Relaxed structures from a DFT study of As on Si's site at the I3 (T2) stacking fault on (0001) in Si (P63/mmc)

They can include metastable forms, forms that only their symmetry keeps from distorting, and reference structures, such as a clean host or a free molecule. Many lattices were held, and may come from another functional. Learned potentials proposed many of the starting structures, and made any amorphous part.

A periodic cell with the fault and a point defect at one site (1 As and 239 Si atoms, charge +1), relaxed in r2SCAN:
240
Lattice="11.487 -6.632 0 0 13.264 0 0 0 31.6319" pbc="T T T"
Si 9.571 -3.315 0.017
Si 3.83 -0.001 0.005
Si 7.661 -0.002 0.015
Si 11.486 0.001 0.017
Si 1.914 3.316 0.004
Si 5.744 3.315 0.004
Si 9.574 3.317 0.017
Si 3.829 6.635 0.015
Si 7.659 6.632 0.017
Si 11.484 6.631 0.015
Si 1.915 9.947 0.017
Si 5.744 9.946 0.017
Si 9.572 -3.314 2.384
Si 3.829 -0.06 2.372
Si 7.666 -0.004 2.381
Si 11.485 -0.001 2.384
Si 1.862 3.346 2.372
Si 5.795 3.346 2.372
Si 9.572 3.318 2.384
Si 3.829 6.641 2.381
Si 7.659 6.63 2.384
Si 11.479 6.627 2.381
Si 1.916 9.947 2.384
Si 5.741 9.947 2.384
Si 7.658 -4.422 3.195
Si 11.475 -4.437 3.204
Si 5.763 -1.107 3.203
Si 9.576 -1.107 3.197
As 3.829 2.212 3.196
Si 7.67 2.196 3.203
Si 1.922 5.544 3.204
Si 5.736 5.544 3.204
Si 9.569 5.525 3.197
Si 0 8.843 3.195
Si 3.829 8.847 3.197
Si 1.896 12.156 3.204
Si 7.658 -4.422 5.563
Si 11.478 -4.426 5.568
Si 5.753 -1.111 5.569
Si 9.574 -1.106 5.564
Si 3.829 2.211 5.631
Si 7.667 2.206 5.569
Si 1.914 5.537 5.569
Si 5.743 5.537 5.569
Si 9.571 5.526 5.564
Si 0 8.843 5.563
Si 3.829 8.844 5.564
Si 1.906 12.154 5.569
Si 9.567 -3.314 6.368
Si 3.829 -0.023 6.363
Si 7.662 -0.002 6.37
Si 11.483 0.003 6.368
Si 1.895 3.327 6.362
Si 5.763 3.327 6.363
Si 9.577 3.318 6.368
Si 3.828 6.636 6.37
Si 7.661 6.634 6.367
Si 11.483 6.63 6.371
Si 1.914 9.944 6.368
Si 5.744 9.943 6.368
Si 11.486 -6.633 8.737
Si 5.744 -3.317 8.736
Si 9.571 -3.316 8.735
Si 3.829 0.001 8.735
Si 7.659 -0.001 8.737
Si 1.915 3.315 8.735
Si 5.743 3.315 8.736
Si 9.574 3.316 8.735
Si -0.001 6.633 8.736
Si 3.829 6.633 8.737
Si 7.658 6.632 8.735
Si 1.915 9.947 8.735
Si 7.658 -4.422 9.534
Si 11.486 -4.422 9.532
Si 1.914 -1.106 9.531
Si 5.745 -1.106 9.532
Si 9.574 -1.106 9.534
Si 3.829 2.211 9.533
Si 7.66 2.21 9.532
Si 1.914 5.528 9.532
Si 5.744 5.528 9.532
Si 9.572 5.526 9.534
Si 0.001 8.843 9.534
Si 3.829 8.844 9.534
Si 7.658 -4.422 11.904
Si 1.916 -1.105 11.902
Si 5.743 -1.105 11.902
Si 9.573 -1.106 11.904
Si 0.001 2.211 11.903
Si 3.829 2.211 11.904
Si 7.658 2.211 11.903
Si 1.914 5.526 11.903
Si 5.744 5.526 11.903
Si 9.573 5.526 11.904
Si 0 8.843 11.904
Si 3.83 8.843 11.904
Si 5.744 -3.316 12.696
Si 9.573 -3.316 12.696
Si 0 0 12.695
Si 3.829 0 12.696
Si 7.658 0 12.695
Si 1.914 3.316 12.696
Si 5.744 3.316 12.696
Si 9.572 3.316 12.696
Si 0 6.632 12.696
Si 3.829 6.632 12.695
Si 7.658 6.632 12.696
Si 1.915 9.948 12.696
Si 5.744 -3.316 15.047
Si 9.573 -3.316 15.047
Si 0.001 0 15.046
Si 3.83 0 15.047
Si 7.658 0 15.046
Si 1.915 3.316 15.047
Si 5.744 3.316 15.047
Si 9.573 3.316 15.047
Si 0.001 6.632 15.047
Si 3.83 6.632 15.046
Si 7.658 6.632 15.046
Si 1.915 9.948 15.046
Si 9.573 -5.527 15.838
Si 3.829 -2.211 15.839
Si 7.659 -2.211 15.838
Si 1.915 1.105 15.839
Si 5.744 1.105 15.839
Si 9.573 1.105 15.838
Si 0.001 4.421 15.839
Si 3.829 4.422 15.839
Si 7.658 4.421 15.839
Si 1.915 7.738 15.838
Si 5.744 7.737 15.838
Si 0 11.053 15.838
Si 9.573 -5.527 18.21
Si 3.829 -2.211 18.211
Si 7.658 -2.211 18.211
Si 1.915 1.105 18.211
Si 5.744 1.105 18.211
Si 9.573 1.105 18.21
Si 0.001 4.421 18.211
Si 3.829 4.421 18.211
Si 7.658 4.421 18.211
Si 1.915 7.737 18.21
Si 5.744 7.737 18.211
Si 0 11.053 18.21
Si 5.744 -3.316 19.003
Si 9.573 -3.316 19.003
Si 0.001 0 19.003
Si 3.83 0 19.003
Si 7.659 0 19.003
Si 1.915 3.316 19.003
Si 5.744 3.316 19.003
Si 9.573 3.316 19.003
Si 0.001 6.632 19.003
Si 3.83 6.632 19.003
Si 7.659 6.632 19.003
Si 1.915 9.948 19.002
Si 5.744 -3.316 21.354
Si 9.573 -3.316 21.354
Si 0 0 21.354
Si 3.829 0 21.353
Si 7.658 0 21.354
Si 1.915 3.316 21.354
Si 5.744 3.316 21.354
Si 9.573 3.316 21.353
Si 0 6.632 21.354
Si 3.829 6.632 21.354
Si 7.658 6.632 21.354
Si 1.915 9.948 21.353
Si 7.658 -4.422 22.146
Si 1.915 -1.105 22.146
Si 5.744 -1.105 22.146
Si 9.573 -1.106 22.146
Si 0 2.21 22.146
Si 3.829 2.21 22.145
Si 7.658 2.211 22.146
Si 1.915 5.526 22.146
Si 5.744 5.527 22.146
Si 9.573 5.526 22.146
Si 0 8.842 22.146
Si 3.829 8.843 22.146
Si 7.658 -4.421 24.517
Si 1.915 -1.106 24.516
Si 5.744 -1.105 24.516
Si 9.573 -1.105 24.517
Si 0 2.21 24.517
Si 3.829 2.211 24.516
Si 7.658 2.21 24.517
Si 1.915 5.527 24.517
Si 5.744 5.527 24.517
Si 9.573 5.527 24.517
Si 0 8.843 24.516
Si 3.829 8.843 24.517
Si 5.744 -3.316 25.313
Si 9.573 -3.316 25.313
Si 0 0 25.314
Si 3.829 0 25.313
Si 7.658 0 25.314
Si 1.915 3.316 25.313
Si 5.743 3.316 25.313
Si 9.573 3.316 25.313
Si 0 6.632 25.313
Si 3.829 6.632 25.314
Si 7.658 6.632 25.313
Si 1.915 9.948 25.313
Si 5.744 -3.317 27.682
Si 9.572 -3.316 27.682
Si 0 0 27.682
Si 3.829 -0.002 27.681
Si 7.658 0 27.682
Si 1.913 3.316 27.682
Si 5.745 3.316 27.682
Si 9.573 3.316 27.682
Si 0 6.632 27.682
Si 3.829 6.632 27.682
Si 7.658 6.632 27.682
Si 1.915 9.948 27.682
Si 7.658 -4.421 28.48
Si 1.915 -1.105 28.479
Si 5.744 -1.106 28.479
Si 9.573 -1.105 28.479
Si 0 2.211 28.479
Si 3.829 2.21 28.476
Si 7.659 2.211 28.479
Si 1.915 5.526 28.479
Si 5.744 5.526 28.479
Si 9.572 5.527 28.479
Si 0 8.843 28.48
Si 3.829 8.843 28.479
Si 7.659 -4.422 30.849
Si 11.482 -4.424 30.848
Si 5.749 -1.109 30.848
Si 9.575 -1.106 30.847
Si 3.829 2.211 30.848
Si 7.664 2.208 30.849
Si 1.914 5.533 30.848
Si 5.743 5.532 30.849
Si 9.571 5.526 30.847
Si 0.001 8.843 30.849
Si 3.829 8.845 30.847
Si 1.91 12.156 30.849

A periodic cell with the fault and a point defect at one site (1 As and 239 Si atoms, charge +1), relaxed in r2SCAN:
240
Lattice="11.487 -6.632 0 0 13.264 0 0 0 31.6319" pbc="T T T"
Si 5.74 -3.314 0.029
Si 9.553 -3.314 0.035
As 0 0.001 0.029
Si 3.84 0.015 0.036
Si 7.658 0 0.027
Si 1.933 3.319 0.036
Si 5.746 3.318 0.029
Si 9.58 3.299 0.035
Si 0 6.628 0.029
Si 3.829 6.632 0.027
Si 7.647 6.648 0.035
Si 1.907 9.931 0.036
Si 5.742 -3.315 2.396
Si 9.563 -3.31 2.401
Si 3.838 0.005 2.4
Si 7.658 0.001 2.395
Si 1.923 3.321 2.401
Si 5.744 3.317 2.396
Si 9.573 3.306 2.4
Si 0 6.631 2.396
Si 3.829 6.632 2.395
Si 7.649 6.637 2.401
Si 1.915 9.937 2.4
Si 0 0 2.463
Si 7.654 -4.419 3.202
Si 1.934 -1.116 3.194
Si 5.748 -1.107 3.2
Si 9.572 -1.1 3.2
Si 0 2.233 3.194
Si 3.833 2.213 3.202
Si 7.654 2.209 3.199
Si 1.915 5.532 3.199
Si 5.739 5.525 3.2
Si 9.553 5.516 3.194
Si 0 8.838 3.202
Si 3.833 8.84 3.2
Si 7.657 -4.42 5.569
Si 1.914 -1.105 5.568
Si 5.745 -1.106 5.568
Si 9.572 -1.104 5.568
Si 0 2.21 5.568
Si 3.83 2.211 5.569
Si 7.658 2.21 5.567
Si 1.915 5.528 5.567
Si 5.743 5.526 5.568
Si 9.574 5.528 5.568
Si 0 8.842 5.569
Si 3.83 8.842 5.568
Si 5.743 -3.316 6.367
Si 9.572 -3.315 6.364
Si 0.001 0 6.366
Si 3.83 0 6.364
Si 7.658 0 6.366
Si 1.916 3.317 6.364
Si 5.744 3.316 6.367
Si 9.572 3.315 6.364
Si 0 6.631 6.367
Si 3.829 6.632 6.366
Si 7.657 6.632 6.364
Si 1.915 9.947 6.364
Si 5.743 -3.316 8.735
Si 9.573 -3.316 8.733
Si 0 0 8.735
Si 3.829 -0.001 8.733
Si 7.658 0 8.734
Si 1.914 3.316 8.733
Si 5.744 3.316 8.735
Si 9.572 3.317 8.733
Si 0 6.632 8.735
Si 3.829 6.632 8.734
Si 7.659 6.631 8.733
Si 1.915 9.949 8.733
Si 7.659 -4.421 9.529
Si 1.915 -1.105 9.531
Si 5.744 -1.105 9.531
Si 9.573 -1.105 9.531
Si 0.001 2.211 9.531
Si 3.829 2.211 9.53
Si 7.659 2.211 9.531
Si 1.915 5.527 9.531
Si 5.744 5.527 9.531
Si 9.573 5.527 9.531
Si 0 8.843 9.529
Si 3.829 8.843 9.531
Si 7.658 -4.421 11.9
Si 1.915 -1.105 11.902
Si 5.744 -1.105 11.901
Si 9.573 -1.106 11.901
Si 0 2.21 11.901
Si 3.829 2.211 11.9
Si 7.658 2.211 11.901
Si 1.915 5.526 11.901
Si 5.744 5.527 11.901
Si 9.573 5.527 11.901
Si 0 8.843 11.9
Si 3.829 8.843 11.901
Si 5.744 -3.316 12.693
Si 9.572 -3.316 12.693
Si 0 0 12.694
Si 3.829 0 12.693
Si 7.658 0 12.693
Si 1.915 3.316 12.693
Si 5.744 3.316 12.693
Si 9.573 3.316 12.693
Si 0 6.632 12.693
Si 3.829 6.632 12.693
Si 7.658 6.632 12.693
Si 1.914 9.948 12.693
Si 5.744 -3.316 15.044
Si 9.573 -3.316 15.044
Si 0.001 0 15.045
Si 3.829 0 15.044
Si 7.659 0 15.044
Si 1.915 3.316 15.044
Si 5.744 3.316 15.044
Si 9.573 3.316 15.044
Si 0.001 6.632 15.044
Si 3.83 6.632 15.044
Si 7.658 6.632 15.044
Si 1.915 9.948 15.044
Si 9.573 -5.527 15.836
Si 3.829 -2.211 15.836
Si 7.658 -2.211 15.836
Si 1.915 1.105 15.836
Si 5.744 1.105 15.836
Si 9.573 1.105 15.836
Si 0 4.421 15.836
Si 3.829 4.421 15.836
Si 7.658 4.421 15.836
Si 1.915 7.737 15.836
Si 5.744 7.737 15.836
Si 0 11.053 15.836
Si 9.573 -5.527 18.208
Si 3.829 -2.21 18.208
Si 7.658 -2.211 18.208
Si 1.915 1.106 18.208
Si 5.744 1.106 18.208
Si 9.573 1.105 18.208
Si 0 4.422 18.208
Si 3.829 4.422 18.208
Si 7.658 4.421 18.208
Si 1.915 7.738 18.208
Si 5.744 7.738 18.208
Si 0 11.053 18.208
Si 5.744 -3.316 19.001
Si 9.573 -3.316 19
Si 0.001 0 19
Si 3.83 0 19
Si 7.659 0 19
Si 1.915 3.316 19
Si 5.744 3.316 19.001
Si 9.573 3.316 19
Si 0.001 6.632 19.001
Si 3.83 6.632 19
Si 7.659 6.632 19
Si 1.915 9.948 19
Si 5.744 -3.316 21.352
Si 9.572 -3.316 21.351
Si 0 0 21.351
Si 3.829 0 21.351
Si 7.658 0 21.351
Si 1.915 3.316 21.351
Si 5.744 3.316 21.352
Si 9.573 3.316 21.351
Si 0 6.632 21.351
Si 3.829 6.632 21.351
Si 7.658 6.632 21.351
Si 1.915 9.948 21.351
Si 7.658 -4.421 22.144
Si 1.914 -1.105 22.143
Si 5.744 -1.105 22.144
Si 9.573 -1.105 22.144
Si 0 2.211 22.143
Si 3.829 2.211 22.144
Si 7.659 2.211 22.143
Si 1.915 5.527 22.144
Si 5.744 5.527 22.144
Si 9.573 5.527 22.143
Si 0 8.843 22.144
Si 3.829 8.843 22.144
Si 7.659 -4.421 24.514
Si 1.916 -1.106 24.514
Si 5.745 -1.105 24.514
Si 9.573 -1.104 24.514
Si 0 2.212 24.514
Si 3.829 2.211 24.515
Si 7.658 2.211 24.514
Si 1.915 5.527 24.514
Si 5.744 5.527 24.514
Si 9.572 5.526 24.514
Si 0.001 8.843 24.514
Si 3.83 8.842 24.514
Si 5.744 -3.316 25.311
Si 9.573 -3.315 25.311
Si 0 0 25.308
Si 3.829 0 25.311
Si 7.658 0 25.312
Si 1.915 3.316 25.311
Si 5.744 3.316 25.311
Si 9.573 3.316 25.311
Si 0 6.632 25.311
Si 3.829 6.632 25.312
Si 7.658 6.632 25.311
Si 1.915 9.948 25.311
Si 5.742 -3.315 27.679
Si 9.567 -3.313 27.68
Si 0 0 27.679
Si 3.835 0.003 27.68
Si 7.658 0 27.68
Si 1.92 3.319 27.68
Si 5.745 3.317 27.679
Si 9.572 3.31 27.68
Si 0 6.631 27.679
Si 3.829 6.632 27.68
Si 7.653 6.635 27.68
Si 1.915 9.942 27.68
Si 7.656 -4.42 28.479
Si 1.915 -1.105 28.467
Si 5.745 -1.106 28.48
Si 9.573 -1.103 28.48
Si 0 2.211 28.468
Si 3.832 2.212 28.479
Si 7.657 2.21 28.48
Si 1.914 5.528 28.48
Si 5.742 5.526 28.48
Si 9.573 5.527 28.468
Si 0 8.84 28.479
Si 3.831 8.842 28.48
Si 7.65 -4.417 30.845
Si 1.966 -1.135 30.836
Si 5.744 -1.107 30.848
Si 9.575 -1.104 30.848
Si 3.836 2.215 30.845
Si 7.656 2.212 30.848
Si 0 2.27 30.835
Si 1.913 5.528 30.848
Si 5.744 5.524 30.848
Si 9.522 5.497 30.836
Si 0 8.834 30.845
Si 3.831 8.844 30.848
